Relaxed surfaces of Sr3Zn3CdMg2Sb6 (P3m1)

Miller indices refer to the conventional cell with roughly a = 4.6 Å, c = 23.4 Å. A slab's termination, or an adsorbate's site, needn't be the most stable one. Unless it was free, the lattice is the bulk crystal's, which may come from another functional.

A (0001) slab (1 Cd, 2 Mg, 6 Sb, 3 Sr and 3 Zn atoms), relaxed in r2SCAN with the first 9 atoms held:
15
Lattice="4.6179 0 0 -2.3089 3.9992 0 0 0 36.798" pbc="T T F"
Sb 0 2.666 12.629
Mg 2.309 1.333 13.51
Zn 0 2.666 15.464
Sb 2.309 1.333 16.329
Sr 0 0 18.383
Sb 0 2.666 20.435
Mg 2.309 1.333 21.316
Zn 0 2.666 23.269
Sb 2.309 1.333 24.135
Zn 0 2.666 8.126
Sb 2.309 1.333 8.356
Sr 0 0 10.577
Sr 0 0 26.178
Sb 0 2.666 28.312
Cd 2.309 1.333 28.911

A (11-20) slab (5 Cd, 10 Mg, 30 Sb, 15 Sr and 15 Zn atoms), relaxed in r2SCAN:
75
Lattice="7.9984 0 0 0 23.4564 0 0 0 24.6357" pbc="T T F"
Sb 2.56 2.224 7.322
Sb 2.566 10.013 7.481
Sb 2.573 17.807 7.485
Sb 5.34 5.786 7.643
Sb 5.361 13.59 7.674
Sb 5.362 21.389 7.667
Sr 0.047 7.797 7.818
Sr 0.042 15.603 7.837
Sr 0.021 23.406 7.814
Cd 5.176 2.998 7.933
Mg 5.161 10.86 7.876
Mg 5.166 18.659 7.875
Zn 2.895 4.756 8.167
Zn 2.936 12.561 8.234
Zn 2.941 20.358 8.228
Sr 3.996 0.034 9.883
Cd 1.441 2.797 9.879
Sr 3.944 7.856 9.897
Mg 1.356 10.73 9.945
Sr 3.973 15.664 9.914
Mg 1.369 18.546 9.946
Sb 6.739 1.982 9.983
Zn 6.56 5.169 9.972
Sb 6.675 9.855 9.972
Zn 6.568 12.797 9.977
Sb 6.686 17.68 9.977
Zn 6.574 20.622 9.977
Sb 1.274 5.78 10.064
Sb 1.289 13.597 10.081
Sb 1.304 21.417 10.067
Sr 0.016 0.013 12.318
Sb 2.714 2.093 12.318
Cd 5.417 2.944 12.318
Zn 2.673 4.92 12.318
Sb 5.29 5.82 12.318
Sr 7.986 7.852 12.318
Sb 2.656 9.903 12.318
Mg 5.329 10.775 12.318
Zn 2.711 12.71 12.318
Sb 5.326 13.598 12.318
Sr 7.98 15.672 12.318
Sb 2.664 17.719 12.318
Mg 5.333 18.605 12.318
Zn 2.719 20.528 12.318
Sb 5.329 21.427 12.318
Sb 1.274 5.78 14.572
Sb 1.289 13.597 14.555
Sb 1.304 21.417 14.569
Sb 6.739 1.982 14.653
Zn 6.56 5.169 14.664
Sr 3.944 7.856 14.739
Sb 6.675 9.855 14.664
Mg 1.356 10.73 14.69
Zn 6.568 12.797 14.659
Sr 3.973 15.664 14.722
Sb 6.686 17.68 14.659
Mg 1.369 18.546 14.69
Zn 6.574 20.622 14.659
Sr 3.996 0.034 14.752
Cd 1.441 2.797 14.757
Zn 2.936 12.561 16.402
Zn 2.941 20.358 16.408
Zn 2.895 4.756 16.468
Cd 5.176 2.998 16.702
Sr 0.047 7.797 16.818
Mg 5.161 10.86 16.759
Sr 0.042 15.603 16.799
Mg 5.166 18.659 16.761
Sr 0.021 23.406 16.822
Sb 5.34 5.786 16.992
Sb 5.361 13.59 16.961
Sb 5.362 21.389 16.969
Sb 2.566 10.013 17.154
Sb 2.573 17.807 17.151
Sb 2.56 2.224 17.314

A (01-13) slab (3 Cd, 6 Mg, 18 Sb, 9 Sr and 9 Zn atoms), relaxed in r2SCAN with the first 15 atoms held:
45
Lattice="4.6179 0 0 -2.3089 26.3466 0 0 0 24.6451" pbc="T T F"
Zn 0 6.853 11.26
Zn 2.309 15.586 11.285
Zn 0 24.356 11.292
Sb 2.309 8.199 12.069
Sb 0 16.963 12.079
Sb 2.309 25.734 12.084
Sr 2.309 1.823 12.336
Sr 0 10.629 12.324
Sr 2.309 19.398 12.33
Sb 0 4.246 12.594
Sb 2.309 13.062 12.576
Sb 0 21.832 12.582
Cd 2.309 5.627 13.385
Mg 0 14.453 13.362
Mg 2.309 23.224 13.368
Zn 0 13.761 8.442
Zn 2.309 22.527 8.443
Zn 2.309 4.976 8.487
Sb 0 6.35 8.59
Sb 2.309 15.139 8.561
Sb 0 23.901 8.56
Sb 2.309 2.345 8.674
Sr 2.309 8.745 8.802
Sr 0 17.54 8.824
Sr 2.309 26.282 8.837
Sb 0 11.162 8.852
Sb 2.309 19.933 8.857
Mg 2.309 12.471 9.82
Mg 0 21.244 9.832
Cd 0 3.481 9.894
Zn 2.309 9.123 14.586
Zn 0 17.535 14.753
Zn 2.309 26.265 14.77
Sb 2.309 1.2 15.628
Sb 2.309 18.824 15.636
Sb 0 10.098 15.675
Sr 0 3.598 15.842
Sr 2.309 12.508 15.844
Sr 0 21.213 15.832
Cd 0 7.385 16.216
Sb 0 14.857 16.233
Sb 2.309 23.577 16.239
Sb 2.309 5.89 16.293
Mg 2.309 16.276 16.526
Mg 0 24.999 16.523

A (01-16) slab (4 Cd, 8 Mg, 24 Sb, 12 Sr and 12 Zn atoms), relaxed in r2SCAN with the first 30 atoms held:
60
Lattice="4.6179 0 0 0 33.5554 0 0 0 30.4174" pbc="T T F"
Sb 2.309 8.1 13.291
Sb 2.309 19.312 13.263
Sb 2.309 30.488 13.273
Cd 0 9.661 13.601
Mg 0 20.881 13.566
Mg 0 32.057 13.575
Sr 0 5.721 13.818
Sr 0 16.925 13.798
Sr 0 28.1 13.809
Zn 0 1.773 14.042
Zn 0 13.006 13.993
Zn 0 24.154 14.032
Sb 2.309 14.54 14.331
Sb 2.309 25.711 14.346
Sb 2.309 3.332 14.354
Sb 0 10.96 16.087
Sb 0 22.172 16.059
Sb 0 33.347 16.069
Mg 2.309 1.362 16.37
Cd 2.309 12.521 16.397
Mg 2.309 23.741 16.361
Sr 2.309 8.581 16.613
Sr 2.309 19.785 16.594
Sr 2.309 30.96 16.604
Zn 2.309 4.633 16.837
Zn 2.309 15.866 16.788
Zn 2.309 27.013 16.827
Sb 0 6.192 17.15
Sb 0 17.4 17.126
Sb 0 28.571 17.141
Sb 2.309 2.197 7.48
Cd 0 3.564 8.128
Sr 0 33.528 8.27
Sb 2.309 31.174 8.821
Zn 0 29.844 9.142
Sb 0 5.293 10.341
Sb 0 27.509 10.352
Sr 2.309 2.815 10.93
Cd 2.309 6.618 10.921
Mg 2.309 29.072 10.851
Sr 2.309 25.27 11.063
Zn 2.309 32.47 11.261
Sb 0 22.901 11.514
Sb 0 0.476 11.591
Zn 2.309 21.562 11.859
Sb 2.309 25.083 18.838
Mg 0 4.077 18.86
Sb 2.309 2.628 18.994
Zn 0 19.06 19.258
Mg 0 26.663 19.255
Sr 0 0.193 19.353
Sr 0 22.663 19.368
Zn 0 29.91 19.536
Sb 2.309 31.434 19.939
Sb 2.309 20.07 20.003
Mg 2.309 29.295 21.618
Sb 0 27.868 21.839
Zn 2.309 21.92 21.949
Sr 2.309 25.378 22.183
Sb 0 22.984 22.707
